Relaxed surfaces of Hf9SbTe17 (P3m1)

Miller indices refer to the conventional cell with roughly a = 11.9 Å, c = 6.9 Å. A slab's termination, or an adsorbate's site, needn't be the most stable one. Unless it was free, the lattice is the bulk crystal's, which may come from another functional.

A (0001) slab with CO2H added as an adsorbate (CHHf18O2Sb2Te34), relaxed in r2SCAN with the first 36 atoms held:
58
Lattice="11.9626 0 0 -5.9813 10.3599 0 0 0 25.5388" pbc="T T F"
Te 2.004 1.157 6.247
Te 9.959 1.157 6.247
Te 5.981 8.046 6.247
Te 5.981 1.148 6.26
Te 0 4.589 6.275
Te 3.985 4.606 6.26
Te 7.978 4.606 6.26
Te -2.007 8.065 6.275
Te 2.007 8.065 6.275
Hf 0 2.248 8.035
Hf 3.981 2.298 8.008
Hf 7.982 2.298 8.008
Hf -1.992 5.756 8.009
Hf 1.992 5.756 8.009
Hf 5.981 5.763 8.008
Hf -4.035 9.236 8.035
Hf 0 9.207 8.009
Hf 4.035 9.236 8.035
Te 5.981 3.453 9.746
Sb 0 0 9.806
Te 3.986 0.006 9.758
Te 7.977 0.006 9.758
Te 1.998 3.449 9.758
Te 9.965 3.449 9.758
Te 0 6.907 9.761
Te 3.994 6.905 9.758
Te 7.969 6.905 9.758
Te 5.981 1.148 13.247
Te 1.998 1.154 13.233
Te 9.964 1.154 13.233
Te 3.985 4.606 13.247
Te 7.978 4.606 13.247
Te 5.981 8.052 13.233
Te 0 4.59 13.262
Te -2.006 8.065 13.262
Te 2.006 8.065 13.262
Hf 0.003 2.339 14.953
Hf 3.991 2.304 14.99
Hf 7.964 2.299 14.98
Hf -2 5.763 15.004
Hf 2.004 5.756 15.006
Hf 5.982 5.752 14.992
Hf -3.955 9.183 14.967
Hf -0.001 9.215 15.009
Hf 3.956 9.188 14.961
Sb -5.974 10.355 16.638
Te 3.983 0.007 16.744
Te 7.984 0.008 16.744
Te 1.997 3.446 16.744
Te 9.962 3.446 16.745
Te 5.982 3.453 16.738
Te 0.001 6.907 16.744
Te 3.998 6.911 16.746
Te 7.965 6.909 16.748
H -0.846 1.711 18.751
C 5.877 10.314 18.86
O 11.352 1.054 19.427
O 6.236 9.365 19.478

A (0001) slab with CO2H added as an adsorbate (CHHf18O2Sb2Te34), relaxed in r2SCAN with the first 36 atoms held:
58
Lattice="11.9626 0 0 -5.9813 10.3599 0 0 0 25.5388" pbc="T T F"
Te 2.004 1.157 6.247
Te 9.959 1.157 6.247
Te 5.981 8.046 6.247
Te 5.981 1.148 6.26
Te 0 4.589 6.275
Te 3.985 4.606 6.26
Te 7.978 4.606 6.26
Te -2.007 8.065 6.275
Te 2.007 8.065 6.275
Hf 0 2.248 8.035
Hf 3.981 2.298 8.008
Hf 7.982 2.298 8.008
Hf -1.992 5.756 8.009
Hf 1.992 5.756 8.009
Hf 5.981 5.763 8.008
Hf -4.035 9.236 8.035
Hf 0 9.207 8.009
Hf 4.035 9.236 8.035
Te 5.981 3.453 9.746
Sb 0 0 9.806
Te 3.986 0.006 9.758
Te 7.977 0.006 9.758
Te 1.998 3.449 9.758
Te 9.965 3.449 9.758
Te 0 6.907 9.761
Te 3.994 6.905 9.758
Te 7.969 6.905 9.758
Te 5.981 1.148 13.247
Te 1.998 1.154 13.233
Te 9.964 1.154 13.233
Te 3.985 4.606 13.247
Te 7.978 4.606 13.247
Te 5.981 8.052 13.233
Te 0 4.59 13.262
Te -2.006 8.065 13.262
Te 2.006 8.065 13.262
Hf 3.937 9.179 14.944
Hf 3.99 2.304 14.999
Hf 7.968 2.304 14.985
Hf -0.001 2.366 14.961
Hf 5.979 5.749 14.985
Hf -1.998 5.753 15.009
Hf 2.007 5.751 15.012
Hf -3.932 9.176 14.96
Hf 0.003 9.222 15.011
Sb 0.001 0.001 16.595
Te 3.988 0.009 16.74
Te 7.995 0.009 16.745
Te 2.002 3.45 16.741
Te 9.964 3.443 16.747
Te 5.984 3.455 16.74
Te 0.001 6.907 16.743
Te 4.005 6.92 16.745
Te 7.963 6.908 16.747
O 5.567 10.109 18.595
O 1.482 0.863 19.063
C 0.481 0.275 19.401
H 0.205 0.114 20.456

A (0001) slab with CO2H added as an adsorbate (CHHf18O2Sb2Te34), relaxed in r2SCAN with the first 36 atoms held:
58
Lattice="11.9626 0 0 -5.9813 10.3599 0 0 0 25.5388" pbc="T T F"
Te 2.004 1.157 6.247
Te 9.959 1.157 6.247
Te 5.981 8.046 6.247
Te 5.981 1.148 6.26
Te 0 4.589 6.275
Te 3.985 4.606 6.26
Te 7.978 4.606 6.26
Te -2.007 8.065 6.275
Te 2.007 8.065 6.275
Hf 0 2.248 8.035
Hf 3.981 2.298 8.008
Hf 7.982 2.298 8.008
Hf -1.992 5.756 8.009
Hf 1.992 5.756 8.009
Hf 5.981 5.763 8.008
Hf -4.035 9.236 8.035
Hf 0 9.207 8.009
Hf 4.035 9.236 8.035
Te 5.981 3.453 9.746
Sb 0 0 9.806
Te 3.986 0.006 9.758
Te 7.977 0.006 9.758
Te 1.998 3.449 9.758
Te 9.965 3.449 9.758
Te 0 6.907 9.761
Te 3.994 6.905 9.758
Te 7.969 6.905 9.758
Te 5.981 1.148 13.247
Te 1.998 1.154 13.233
Te 9.964 1.154 13.233
Te 3.985 4.606 13.247
Te 7.978 4.606 13.247
Te 5.981 8.052 13.233
Te 0 4.59 13.262
Te -2.006 8.065 13.262
Te 2.006 8.065 13.262
Hf 0.022 2.336 14.932
Hf -1.974 5.754 14.938
Hf 0.011 9.192 14.938
Hf 3.97 9.173 14.93
Hf 4.002 2.32 14.969
Hf 8.006 2.284 14.977
Hf 5.974 5.736 14.969
Hf 2.002 5.752 15.025
Hf -4.062 9.254 15.228
Te 7.967 0.011 16.73
Te 4.17 0.052 16.709
Te 1.99 3.425 16.748
Te 5.979 3.456 16.725
Te 9.957 3.454 16.731
Te 8.021 6.725 16.709
Te 0.004 6.904 16.726
Te 4.01 6.925 16.747
Sb 11.333 0.358 17.021
O -4.729 9.642 17.238
C -4.388 9.433 18.542
H -3.437 8.905 18.643
O -5.072 9.801 19.449
